Relaxed surfaces of Sc5S7 (C2/m)

Miller indices refer to the conventional cell with roughly a = 12.1 Å, b = 3.6 Å, c = 11.1 Å, beta = 104.3°. A slab's termination, or an adsorbate's site, needn't be the most stable one. Unless it was free, the lattice is the bulk crystal's, which may come from another functional.

A (001) slab with N added as an adsorbate (1 N, 14 S and 10 Sc atoms), relaxed in RPBE with the first 14 atoms held:
25
Lattice="1.8093 6.0972 0 -7.237 0 0 0 0 24.2319" pbc="T T F"
S -5.428 4.568 6.248
S -1.809 4.568 6.248
Sc -3.619 3.069 7.069
Sc 0 3.069 7.069
S -5.428 1.306 7.544
S -1.809 1.306 7.544
Sc -5.428 5.858 8.475
Sc -1.809 5.858 8.475
S -3.619 4.138 9.346
S 0 4.138 9.346
S -3.619 1.088 10.885
S 0 1.088 10.885
Sc -5.428 2.942 11.207
Sc -1.809 2.942 11.207
S -3.602 4.448 12.495
S -0.018 4.447 12.489
Sc -3.602 0.077 13.291
Sc -5.441 6.036 13.375
S -5.438 1.792 13.817
S -1.803 1.816 13.938
Sc -3.728 3.537 14.875
Sc 0.101 3.541 14.873
N -5.431 4.88 15.049
S -1.814 5.011 15.581
S -5.433 4.153 16.626

A (001) slab with N added as an adsorbate (1 N, 14 S and 10 Sc atoms), relaxed in RPBE with the first 14 atoms held:
25
Lattice="1.8093 6.0972 0 -7.237 0 0 0 0 24.2319" pbc="T T F"
S -5.428 4.839 6.05
S -1.809 4.839 6.05
Sc -3.619 3.31 6.818
Sc 0 3.31 6.818
S -5.428 1.639 7.642
S -1.809 1.639 7.642
Sc -5.428 6.061 8.393
Sc -1.809 6.061 8.393
S -3.619 4.309 9.076
S 0 4.309 9.076
Sc -5.428 2.942 10.525
Sc -1.809 2.942 10.525
S -3.619 1.088 10.847
S 0 1.088 10.847
S -3.596 4.122 12.264
S -0.027 4.121 12.262
Sc -5.449 5.708 13.287
Sc -1.783 5.844 13.253
S -5.436 1.263 14.001
S -1.804 1.304 14.139
Sc -3.734 3.116 14.701
Sc 0.105 3.109 14.701
N -5.435 4.442 14.839
S -1.813 4.555 15.422
S -5.435 3.813 16.454

A (31-1) slab (28 S and 20 Sc atoms), relaxed in r2SCAN:
48
Lattice="8.0714 0 0 3.6544 10.7627 0 0 0 24.676" pbc="T T F"
S 4.935 2.459 7.245
Sc 2.488 2.477 8.04
S 8.294 0.823 8.106
S 8.275 4.001 8.058
S 3.316 5.221 8.228
Sc 5.796 4.617 8.265
Sc 5.761 0.383 8.422
S 6.912 10.625 8.501
S 6.608 7.074 8.605
Sc 9.115 6.345 8.696
S 10.26 8.749 8.936
Sc 4.736 9.35 9.152
Sc 7.988 2.391 10.28
S 2.479 2.698 10.442
S 5.901 4.196 10.711
S 5.849 0.97 10.823
Sc 3.442 5.016 10.807
Sc 3.344 0.399 11.008
S 9.183 5.883 11.061
Sc 6.777 6.662 11.176
S 4.469 10.678 11.234
S 4.308 7.425 11.313
Sc 10.369 9.217 11.63
S 7.809 8.926 11.823
S 8.152 2.903 12.853
Sc 5.592 2.612 13.046
S 3.421 1.152 13.442
S 3.582 4.405 13.363
Sc 9.185 5.167 13.5
S 6.778 5.946 13.615
Sc 0.891 0.667 13.668
S 6.458 0.096 13.853
Sc 4.448 6.814 13.869
S 10.06 7.633 13.965
S 5.41 9.131 14.234
Sc 7.973 9.438 14.396
Sc 3.154 2.479 15.524
S 5.702 3.081 15.74
Sc 6.846 5.485 15.98
S 9.353 4.755 16.071
S 0.977 1.204 16.175
Sc 6.546 0.683 16.254
S 4.573 6.608 16.448
Sc 10.165 7.213 16.411
S 4.013 0.243 16.57
S 7.686 7.828 16.618
Sc 5.402 9.352 16.636
S 11.026 9.371 17.431

A (101) slab (21 S and 15 Sc atoms), relaxed in r2SCAN with the first 12 atoms held:
36
Lattice="3.5798 0 0 0 18.2622 0 0 0 24.944" pbc="T T F"
S 1.79 17.155 10.99
S 0 2.215 11.239
S 0 5.546 11.796
Sc 1.79 7.375 12.227
Sc 1.79 14.738 12.369
Sc 0 0 12.472
S 0 9.131 12.472
Sc 1.79 3.524 12.575
Sc 1.79 10.887 12.717
S 0 12.716 13.148
S 0 16.047 13.705
S 1.79 1.107 13.954
S 1.79 15.605 7.632
S 0 11.81 7.659
S 1.79 0.746 8.254
S 1.79 4.343 8.578
Sc 1.79 13.326 8.69
Sc 0 2.415 8.756
Sc 0 16.775 8.952
Sc 0 6.019 9.318
S 1.79 7.946 9.385
Sc 0 9.994 9.399
S 1.79 11.403 10.383
S 0 14.458 10.356
S 0 3.804 14.588
S 1.79 6.859 14.561
Sc 0 8.269 15.545
S 1.79 10.316 15.559
Sc 0 12.243 15.626
Sc 0 1.488 15.992
Sc 0 15.847 16.188
Sc 1.79 4.937 16.254
S 1.79 13.919 16.366
S 1.79 17.516 16.69
S 1.79 2.657 17.312
S 0 6.453 17.285

A (31-3) slab (35 S and 25 Sc atoms), relaxed in r2SCAN:
60
Lattice="8.0714 0 0 -1.1086 12.3932 0 0 0 25.7519" pbc="T T F"
S 2.104 9.447 7.339
S 2.088 0.854 7.419
S 6.771 7.817 7.828
Sc 4.402 8.825 7.952
S 3.638 6.432 8.102
Sc 1.164 7.167 8.166
S 4.573 11.951 8.366
Sc 8.046 0.145 8.459
S 0.374 4.692 8.453
Sc 6.001 5.368 8.536
S 4.835 3.161 8.642
Sc 2.131 11.539 8.808
Sc 2.339 2.826 9.12
S -0.155 10.798 9.849
S 0.084 1.85 10.167
S 4.377 9.114 10.312
Sc 5.616 1.463 10.396
Sc 6.864 8.437 10.41
S 1.145 7.545 10.552
Sc 3.506 6.686 10.735
S 3.184 0.949 10.829
S 6.017 5.963 10.936
S 2.508 4.36 11.164
Sc -0.055 4.175 11.469
Sc -0.063 12.301 12.025
S 5.399 12.113 12.179
S 5.795 3.091 12.443
S 1.902 10.47 12.592
Sc 4.409 9.749 12.74
Sc 3.308 2.676 12.876
S 6.79 8.873 12.876
Sc 1.099 7.996 13.012
S 3.606 7.275 13.16
S 0.822 2.261 13.309
S 0.11 5.632 13.573
Sc 5.571 5.445 13.727
Sc 6.672 1.177 14.282
S 4.109 0.992 14.588
S -0.509 11.782 14.816
S 3.433 4.403 14.923
Sc 2.003 11.059 15.017
S 4.363 10.2 15.2
Sc 6.716 9.309 15.342
Sc 1.001 3.889 15.356
S 1.131 8.631 15.44
S 6.533 3.502 15.585
S 5.663 6.947 15.903
Sc 4.278 2.526 16.632
Sc 3.377 6.206 16.944
S 1.782 2.191 17.109
Sc -0.492 12.377 17.216
S 6.243 0.66 17.299
Sc 6.642 5.207 17.292
S 0.935 5.795 17.386
Sc 4.344 10.578 17.586
S 1.87 11.313 17.649
Sc 1.106 8.92 17.8
S 6.809 9.928 17.924
S 4.528 4.498 18.333
S 3.404 8.298 18.413

A (001) slab (7 S and 5 Sc atoms), relaxed in r2SCAN with the first 4 atoms held:
12
Lattice="3.5798 0 0 -1.7899 6.0262 0 0 0 24.1904" pbc="T T F"
S 1.79 4.958 10.298
S 1.79 1.935 11.804
Sc 0 0.202 12.53
S 0 4.663 13.363
S 0 4.508 7.294
Sc 1.79 6.011 8.066
S 1.79 1.778 8.416
Sc 0 3.26 9.507
Sc 1.79 2.98 14.171
S 0 1.312 14.978
Sc 0 5.616 15.678
S 1.79 4.138 16.488

A (10-1) slab (42 S and 30 Sc atoms), relaxed in r2SCAN with the first 28 atoms held:
72
Lattice="7.1596 0 0 0 14.2152 0 0 0 28.5441" pbc="T T F"
S 1.79 3.154 11.998
S 5.37 3.154 11.998
Sc 1.79 10.262 11.998
Sc 5.37 10.262 11.998
S 0 0.187 13.034
S 3.58 0.187 13.034
Sc 1.79 6.719 13.045
Sc 5.37 6.719 13.045
S 0 8.689 12.971
S 3.58 8.689 12.971
Sc 0 2.756 13.725
Sc 3.58 2.756 13.725
S 0 5.274 14.232
S 3.58 5.274 14.232
S 1.79 11.296 14.312
S 5.37 11.296 14.312
Sc 1.79 13.814 14.819
Sc 5.37 13.814 14.819
S 1.79 2.167 15.51
S 5.37 2.167 15.51
Sc 0 9.851 15.499
Sc 3.58 9.851 15.499
S 1.79 7.881 15.573
S 5.37 7.881 15.573
Sc 0 6.308 16.546
Sc 3.58 6.308 16.546
S 0 13.416 16.546
S 3.58 13.416 16.546
S 1.692 11.475 7.414
S 5.465 11.473 7.413
S -0.001 7.297 7.524
Sc -0.001 9.653 8.278
Sc 7.157 12.882 8.404
S 1.787 4.157 8.521
S 5.373 4.158 8.522
Sc 3.578 10.745 8.851
Sc 1.659 6.493 9.271
Sc 5.501 6.494 9.272
S 0 0.892 9.545
S 3.578 0.909 9.643
S 1.912 9.007 9.768
S 5.246 9.007 9.768
Sc 0 3.442 10.122
Sc 3.58 3.44 10.118
S 0.002 11.977 10.784
S 3.579 6.069 10.933
S 0.001 6.027 11.045
S 3.581 11.957 11.02
Sc 1.835 14.159 11.17
Sc 5.325 14.173 11.173
Sc 3.624 2.397 17.372
Sc 7.115 2.411 17.374
S 5.369 4.613 17.524
S 1.789 10.543 17.499
S 5.37 10.501 17.611
S 1.788 4.593 17.76
Sc 1.79 13.128 18.422
Sc 5.37 13.13 18.426
S 3.703 7.562 18.776
S 7.037 7.562 18.776
S 5.371 1.446 18.901
S 1.79 1.463 19
Sc 0.131 10.076 19.273
Sc 3.449 10.076 19.272
Sc 5.371 5.825 19.693
S 0.003 12.413 20.023
S 3.577 12.412 20.022
Sc 1.792 3.688 20.14
Sc 1.791 6.917 20.266
S 1.79 9.273 21.02
S 0.098 5.095 21.13
S 3.485 5.097 21.131

A (10-2) slab (28 S and 20 Sc atoms), relaxed in r2SCAN with the first 14 atoms held:
48
Lattice="3.5798 0 0 0 23.9193 0 0 0 26.2607" pbc="T T F"
Sc 0 15.36 11.788
Sc 1.79 18.696 11.978
S 1.79 4.2 12.933
Sc 0 22.62 12.856
S 1.79 7.838 13.066
S 0 11.197 13.065
Sc 0 2.375 13.235
S 1.79 14.335 13.235
S 0 17.473 13.405
S 1.79 20.832 13.404
S 1.79 0.55 13.537
Sc 0 6.049 13.614
Sc 1.79 9.974 14.491
Sc 0 13.31 14.681
S 1.79 11.671 7.328
S 1.79 18.673 7.449
S 1.79 15.258 7.503
S 1.79 8.114 7.803
Sc 0 9.82 7.816
Sc 0 13.519 7.81
S 0 22.222 7.8
Sc 0 17.244 8.497
Sc 1.79 20.742 8.836
Sc 0 23.837 9.615
S 0 2.384 10.292
S 0 9.806 10.292
S 0 13.25 10.278
S 0 19.551 10.344
S 0 6.017 10.431
Sc 1.79 7.847 10.389
S 1.79 16.606 10.447
Sc 1.79 4.205 10.47
S 1.79 22.742 10.86
Sc 1.79 11.598 11.235
Sc 1.79 17.128 15.436
S 0 2.543 15.594
S 1.79 5.54 15.704
S 1.79 12.072 15.887
Sc 1.79 20.893 15.9
S 0 8.867 16.011
Sc 1.79 0.925 16.244
S 0 15.562 16.156
S 0 22.813 16.211
S 0 19.153 16.318
Sc 1.79 7.457 17.227
Sc 0 4.211 17.462
S 1.79 2.653 18.272
S 0 6.453 18.641

A (311) slab (35 S and 25 Sc atoms), relaxed in r2SCAN:
60
Lattice="8.0714 0 0 0.346 11.6287 0 0 0 26.8494" pbc="T T F"
S 7.07 5.649 7.417
S 3.744 10.409 8.106
S 8.065 0.166 8.346
Sc 4.896 6.347 8.274
S 2.509 6.801 8.337
S 4.904 1.961 8.518
Sc 6.009 11.287 8.543
Sc 2.371 1.017 8.601
S 1.565 3.372 8.602
Sc 8.253 7.283 9.039
Sc 7.187 3.604 9.059
S 5.852 8.183 9.584
S 4.945 4.665 10.063
Sc 2.436 5.059 10.253
Sc 3.69 9.589 10.598
S 1.135 9.152 10.664
S 8.115 5.609 10.814
Sc 0.37 11.565 10.929
S 2.51 0.552 11.017
S 5.894 11.143 10.96
Sc 4.685 2.12 11.21
S 7.267 2.361 11.276
Sc 5.846 6.533 11.639
S 3.334 7.063 11.958
S 2.625 3.509 12.397
Sc 0.16 4.099 12.881
S 6.897 8.219 13.163
Sc 1.398 8.558 13.192
S 3.532 10.032 13.347
S 5.863 4.783 13.425
Sc 6.036 10.598 13.425
S 0.469 11.163 13.503
Sc 2.257 1.008 13.658
S 4.828 1.347 13.687
Sc 3.494 5.468 13.968
S 1.029 6.057 14.452
S 0.321 2.504 14.892
Sc 5.88 3.033 15.211
S 4.459 7.206 15.574
Sc 7.041 7.447 15.639
S 1.144 9.015 15.833
Sc 3.63 9.63 15.921
S 6.178 10.052 15.889
S 3.611 3.958 16.035
S 2.519 0.415 16.186
Sc 8.382 11.606 16.251
Sc 1.219 4.507 16.596
S 6.78 4.902 16.787
S 5.874 1.383 17.265
Sc 3.472 2.283 17.81
Sc 4.539 5.962 17.79
S 2.09 6.194 18.247
Sc 1.283 8.55 18.249
S 6.821 7.605 18.331
Sc 6.062 9.908 18.306
S 1.145 2.765 18.513
S 3.661 9.4 18.503
Sc 6.83 3.22 18.576
S 8.328 10.786 18.743
S 4.655 3.917 19.432

A (20-3) slab (42 S and 30 Sc atoms), relaxed in r2SCAN with the first 26 atoms held:
72
Lattice="7.1596 0 0 1.7899 18.7293 0 0 0 25.2556" pbc="T T F"
S 1.79 15.745 10.902
S 5.37 15.745 10.902
S 3.58 12.616 11.186
S 7.16 12.616 11.186
S 1.79 9.292 11.672
S 5.37 9.292 11.672
S 1.79 5.673 12.066
S 5.37 5.673 12.066
Sc 3.58 7.601 12.473
Sc 7.16 7.601 12.473
Sc 3.58 14.94 12.481
Sc 7.16 14.94 12.481
Sc 3.58 3.911 12.628
Sc 7.16 3.911 12.628
Sc 3.58 0.22 12.783
Sc 7.16 0.22 12.783
Sc 1.79 11.611 12.775
Sc 5.37 11.611 12.775
S 1.79 2.148 13.19
S 5.37 2.148 13.19
S 3.58 17.259 13.584
S 7.16 17.259 13.584
S 1.79 13.935 14.069
S 5.37 13.935 14.069
S 3.58 10.806 14.354
S 7.16 10.806 14.354
S 5.37 2.48 7.846
S 1.785 17.67 7.837
S 5.375 17.67 7.837
S 3.58 14.144 8.131
S 7.159 14.109 8.094
S 3.574 10.633 8.541
S 7.166 10.625 8.541
Sc 3.742 1.049 9.123
Sc 6.997 1.049 9.123
Sc 7.16 16.431 9.103
S 3.621 7.025 9.181
S 7.118 7.024 9.185
Sc 1.789 8.944 9.21
Sc 5.371 8.973 9.21
Sc 1.799 12.698 9.15
Sc 5.361 12.701 9.152
Sc 3.58 16.521 9.15
Sc 5.37 4.821 9.466
Sc 1.791 5.332 9.681
S 3.404 3.442 10.129
S 7.336 3.443 10.129
S 1.79 0.182 10.638
S 5.37 0.085 10.736
S 5.37 7.736 14.52
S 1.79 7.639 14.618
S 3.404 4.379 15.127
S 7.335 4.379 15.127
Sc 1.789 2.489 15.575
Sc 5.369 3 15.79
Sc 3.581 17.606 16.046
Sc 7.158 17.577 16.046
S 3.621 0.797 16.071
S 7.119 0.796 16.075
Sc 3.742 6.772 16.132
Sc 6.997 6.773 16.132
Sc 1.79 10.03 16.105
Sc 7.169 13.85 16.104
Sc 3.571 13.853 16.105
Sc 5.37 10.12 16.153
S 1.796 15.918 16.714
S 5.363 15.926 16.714
S 1.79 12.407 17.124
S 5.37 12.441 17.162
S 5.37 5.341 17.41
S 3.585 8.88 17.418
S 7.154 8.881 17.418

A (102) slab (35 S and 25 Sc atoms), relaxed in r2SCAN with the first 27 atoms held:
60
Lattice="3.5798 0 0 0 28.8964 0 0 0 28.0482" pbc="T T F"
S 0 5.212 11.649
Sc 1.79 7.091 11.618
S 0 1.845 11.925
Sc 0 19.859 12.189
S 1.79 27.46 12.497
S 0 24.738 12.591
Sc 1.79 3.442 12.899
S 1.79 21.456 13.163
S 1.79 18.089 13.439
Sc 0 16.21 13.47
Sc 0 0 13.663
S 1.79 14.448 13.663
S 1.79 10.807 13.886
Sc 0 12.686 13.855
S 1.79 7.441 14.162
Sc 1.79 25.455 14.426
S 0 4.159 14.735
S 1.79 1.437 14.828
Sc 0 9.037 15.137
S 0 27.051 15.401
Sc 1.79 21.806 15.707
S 0 23.685 15.677
Sc 1.79 5.595 15.9
S 0 20.044 15.9
S 0 16.402 16.123
Sc 1.79 18.281 16.093
S 0 13.036 16.399
S 0 19.45 7.427
S 1.79 15.698 8.342
Sc 1.79 20.577 8.729
Sc 0 17.344 8.918
S 1.79 25.334 9.641
S 0 21.929 10.073
S 1.79 18.865 10.418
Sc 1.79 14.426 10.649
Sc 0 26.484 10.907
S 0 8.845 11.007
S 0 12.505 10.997
S 0 16.093 11.08
Sc 1.79 23.34 11.31
Sc 1.79 10.649 11.377
Sc 0 2.174 16.573
S 0 7.105 17.003
S 1.79 9.925 17.015
Sc 1.79 14.511 17.092
S 1.79 3.754 17.658
S 1.79 0.441 17.855
Sc 0 27.429 18.078
Sc 0 23.814 18.162
S 1.79 22.121 18.292
Sc 0 11.414 18.385
S 1.79 25.643 18.42
Sc 1.79 8.038 18.905
S 1.79 13.114 19.144
S 0 9.47 19.942
Sc 1.79 4.39 20.059
S 0 6.112 20.123
Sc 1.79 0.775 20.339
S 0 28.003 20.586
S 0 2.631 20.788

A (102) slab (56 S and 40 Sc atoms), relaxed in r2SCAN with the first 25 atoms held:
96
Lattice="3.5798 0 0 0 28.8964 0 0 0 34.7602" pbc="T T F"
Sc 0 9.037 15.137
S 0 27.051 15.401
Sc 1.79 21.806 15.707
S 0 23.685 15.677
Sc 1.79 5.595 15.9
S 0 20.044 15.9
S 0 16.402 16.123
Sc 1.79 18.281 16.093
S 0 13.036 16.399
Sc 0 2.154 16.664
S 1.79 9.754 16.972
S 0 7.032 17.065
Sc 1.79 14.633 17.374
S 1.79 3.75 17.638
S 1.79 0.384 17.914
Sc 0 27.401 17.945
Sc 0 11.191 18.137
S 1.79 25.639 18.137
Sc 0 23.877 18.33
S 1.79 21.998 18.361
S 1.79 18.632 18.637
Sc 1.79 7.749 18.901
S 0 15.35 19.209
S 1.79 12.627 19.303
Sc 0 20.228 19.611
S 0 19.348 7.437
S 1.79 15.657 8.411
Sc 1.79 20.538 8.689
Sc 0 17.297 8.977
S 1.79 25.324 9.691
S 0 22.008 9.851
S 1.79 18.867 10.451
Sc 1.79 14.431 10.725
S 0 8.809 10.985
S 0 12.472 10.973
Sc 0 26.361 11.038
S 0 16.11 11.174
Sc 1.79 23.256 11.217
Sc 1.79 10.609 11.334
S 0 5.282 11.626
Sc 1.79 7.042 11.683
S 0 1.93 11.888
Sc 0 19.651 12.296
S 1.79 27.566 12.434
S 0 24.517 12.665
Sc 1.79 3.432 12.835
S 1.79 21.386 13.021
S 1.79 14.365 13.506
S 1.79 18.062 13.536
Sc 0 0.137 13.618
Sc 0 16.173 13.603
S 1.79 10.738 13.837
Sc 0 12.617 13.797
S 1.79 7.462 14.129
Sc 1.79 25.429 14.494
S 0 4.177 14.755
S 1.79 1.459 14.85
S 0 9.315 19.93
Sc 1.79 4.077 20.194
S 0 5.952 20.168
Sc 1.79 16.777 20.394
Sc 1.79 0.511 20.451
S 0 2.335 20.549
S 0 27.559 20.543
S 0 24.306 20.888
Sc 0 13.369 21.132
S 0 18.259 21.505
S 1.79 21.013 21.457
Sc 1.79 25.887 21.969
S 1.79 14.948 22.185
S 1.79 11.556 22.317
Sc 0 9.61 22.555
Sc 0 22.501 22.622
Sc 0 6.07 22.674
S 1.79 0.581 22.884
S 1.79 7.808 22.865
S 1.79 4.2 23.052
Sc 1.79 19.028 23.288
Sc 0 2.215 23.408
S 1.79 23.913 23.784
S 0 26.669 23.783
S 0 20.597 24.362
S 0 17.292 24.56
Sc 1.79 11.781 24.807
Sc 1.79 15.378 24.809
S 0 10.098 25.052
S 0 13.595 25.131
Sc 1.79 28.228 25.091
S 0 1.038 25.644
Sc 0 24.844 25.698
S 1.79 26.297 26.694
Sc 0 21.21 26.776
S 1.79 22.932 26.889
Sc 0 17.612 27.052
S 1.79 15.946 27.308
S 1.79 19.459 27.501

A (51-5) slab (49 S and 35 Sc atoms), relaxed in r2SCAN with the first 30 atoms held:
84
Lattice="10.7892 0 0 5.2089 13.2265 0 0 0 26.3093" pbc="T T F"
S 2.478 2.162 11.135
Sc 4.992 2.725 11.382
Sc 14.664 10.79 11.423
Sc 11.44 7.8 11.627
Sc 6.977 12.962 11.586
S 13.955 8.363 11.874
S 6.328 10.457 12.203
S 4.26 5.13 12.259
Sc 6.732 5.847 12.315
S 9.336 12.46 12.315
S 7.136 1.237 12.428
S 9.203 6.564 12.372
S 10.298 3.331 12.757
Sc 2.023 3.894 13.004
Sc 11.695 11.959 13.045
Sc 9.588 0.904 13.208
Sc 8.471 8.969 13.248
S 10.986 9.532 13.496
S 14.148 11.626 13.825
S 1.158 0.403 13.937
S 12.08 6.299 13.881
Sc 3.762 7.016 13.937
S 4.166 2.407 14.05
S 6.234 7.734 13.994
S 7.328 4.5 14.379
Sc 9.843 5.064 14.626
Sc 8.725 13.128 14.666
Sc 6.619 2.074 14.83
Sc 5.501 10.139 14.87
S 8.016 10.702 15.118
S 7.397 8.306 7.611
S 10.473 10.686 7.603
S 13.517 13.024 7.72
S 11.249 2.181 8.125
Sc 9.822 8.37 8.384
Sc 12.821 10.635 8.364
S 4.323 4.824 8.548
S 9.361 5.841 8.523
Sc 15.895 13.019 8.513
Sc 6.857 5.991 8.649
S 4.51 10.373 8.934
S 12.331 8.117 9.029
Sc 2.194 3.494 9.089
S 7.435 12.127 9.155
S 5.247 1.105 9.397
Sc 6.82 9.648 9.645
Sc 9.837 11.87 9.807
Sc 7.597 0.739 9.931
Sc 3.484 6.596 10.113
S 5.984 7.368 10.449
S 7.205 3.982 10.474
S 9.266 9.332 10.619
S 12.31 11.496 10.62
Sc 9.623 4.737 10.705
S 12.147 5.274 10.706
S 10.068 0.132 10.86
S 11.142 12.821 15.354
S 9.175 7.47 15.521
S 8.969 1.512 15.58
S 12.018 3.592 15.7
Sc 11.597 8.137 15.68
S 14.068 8.967 15.654
Sc 6.968 6.277 16.078
S 4.435 5.66 16.172
Sc 3.769 3.157 16.332
Sc 0.578 1.124 16.365
S 5.058 11.827 16.855
S 3.029 0.802 17.055
Sc 8.702 9.407 17.119
S 5.953 2.654 17.257
S 8.769 4.765 17.316
S 11.087 10.09 17.302
Sc 13.437 11.007 17.415
S 6.377 8.288 17.569
Sc 3.774 7.62 17.662
Sc 10.292 12.502 17.726
Sc 8.312 2.095 17.827
Sc 11.079 4.467 17.824
S 12.246 6.682 17.843
S 12.592 13.015 18.649
S 10.713 2.168 18.664
Sc 5.95 10.432 18.651
S 8.288 11.129 18.908
S 14.424 9.631 19.233

A (20-3) slab (21 S and 15 Sc atoms), relaxed in r2SCAN with the first 14 atoms held:
36
Lattice="3.5798 0 0 1.7899 18.7293 0 0 0 24.971" pbc="T T F"
S 1.79 0.145 10.617
S 1.79 15.745 10.902
S 3.58 12.616 11.186
S 1.79 9.292 11.672
S 1.79 5.673 12.066
Sc 3.58 7.601 12.473
Sc 3.58 14.94 12.481
Sc 3.58 3.911 12.628
Sc 3.58 0.22 12.783
Sc 1.79 11.611 12.775
S 1.79 2.148 13.19
S 3.58 17.259 13.584
S 1.79 13.935 14.069
S 3.58 10.806 14.354
S 1.79 2.736 7.78
S 1.79 17.676 7.795
S 3.58 14.118 8.144
S 3.58 10.507 8.572
Sc 3.58 1.267 8.822
Sc 3.58 16.598 9.129
S 3.58 6.873 9.193
Sc 1.79 8.844 9.22
Sc 1.79 12.72 9.156
Sc 1.79 4.788 9.442
S 3.58 3.307 10.351
S 1.79 7.703 14.476
Sc 1.79 2.466 15.638
S 3.58 4.29 15.586
Sc 3.58 6.857 15.891
Sc 3.58 17.486 16.05
S 3.58 0.651 16.061
Sc 1.79 10.061 16.108
Sc 3.58 13.781 16.1
S 1.79 15.817 16.745
S 1.79 12.355 17.161
S 3.58 8.773 17.389
